Relaxed surfaces of CaSb2S4 (C2/m)

Miller indices refer to the conventional cell with roughly a = 13.3 Å, b = 4.0 Å, c = 8.2 Å, beta = 107.6°. A slab's termination, or an adsorbate's site, needn't be the most stable one. Unless it was free, the lattice is the bulk crystal's, which may come from another functional.

A (001) slab (2 Ca, 8 S and 4 Sb atoms), relaxed in r2SCAN+rVV10:
14
Lattice="3.8882 0 0 -1.9441 6.7894 0 0 0 27.5688" pbc="T T F"
S 1.944 5.559 7.472
Sb 0 4.039 8.203
S 1.944 1.948 9.476
Ca 0 0.015 9.985
S 0 4.858 10.51
Sb 1.944 2.807 11.783
S 0 1.26 12.515
S 1.944 3.631 15.054
Sb 0 2.084 15.786
S 1.944 0.034 17.059
Ca 1.944 4.876 17.584
S 0 2.943 18.093
Sb 1.944 0.853 19.365
S 1.944 6.122 20.096

A (101) slab (4 Ca, 16 S and 8 Sb atoms), relaxed in r2SCAN+rVV10:
28
Lattice="3.8882 0 0 0 17.2114 0 0 0 29.6027" pbc="T T F"
S 1.944 11.048 7.538
Sb 0 9.396 7.686
S 0 9.026 10.008
S 0 17.125 10.318
Ca 1.944 10.979 10.416
Sb 1.944 15.434 10.377
S 0 12.996 10.689
S 1.944 15.276 12.81
Ca 0 0.062 13.127
Sb 0 12.883 13.15
S 1.944 11.178 13.207
S 1.944 2.013 13.634
Sb 0 4.551 13.575
S 1.944 6.23 13.667
S 0 17.087 15.936
Sb 1.944 1.555 16.027
S 0 4.092 15.969
S 0 12.139 16.395
Ca 1.944 6.044 16.476
Sb 1.944 10.434 16.453
S 0 8.041 16.792
S 1.944 10.321 18.914
Sb 0 7.883 19.226
Ca 0 12.338 19.186
S 1.944 6.191 19.285
S 1.944 14.291 19.595
Sb 1.944 13.92 21.917
S 0 12.269 22.064
